Relaxed surfaces of CoPt (P4/mmm)

Miller indices refer to the conventional cell with roughly a = 2.7 Å, c = 3.7 Å. A slab's termination, or an adsorbate's site, needn't be the most stable one. Unless it was free, the lattice is the bulk crystal's, which may come from another functional.

A (101) slab with O added as an adsorbate (Co16OPt16, net moment 40 μB), relaxed in r2SCAN with the first 16 atoms held:
33
Lattice="5.3508 4.5916 0 -5.3508 4.5916 0 0 0 20.7429" pbc="T T F"
Pt -4.013 5.333 5.859
Pt -1.338 5.333 5.859
Pt 1.338 5.333 5.859
Pt 4.013 5.333 5.859
Co -2.675 2.981 5.95
Co 0 2.981 5.95
Co 2.675 2.981 5.95
Co 0 7.572 5.95
Co 0 1.418 8.025
Pt -4.013 3.728 8.031
Pt -1.338 3.728 8.031
Pt 1.338 3.728 8.031
Pt 4.013 3.728 8.031
Co -2.675 6.009 8.025
Co 0 6.009 8.025
Co 2.675 6.009 8.025
Pt 1.338 2.242 10.223
Pt -1.351 2.25 10.209
Co -2.686 4.566 10.196
Co 0.004 4.557 10.184
Co 2.672 4.557 10.184
Pt -1.324 6.842 10.209
Pt 1.338 6.849 10.227
Co 0.011 9.157 10.196
Co -0.044 2.943 12.331
Co 2.72 2.943 12.331
Pt 1.338 5.117 12.33
Pt -1.319 5.186 12.331
Pt 3.994 5.186 12.331
Co -2.595 2.921 12.427
Pt -4.013 5.292 12.397
Co -0.08 7.512 12.427
O -4.013 3.507 13.486
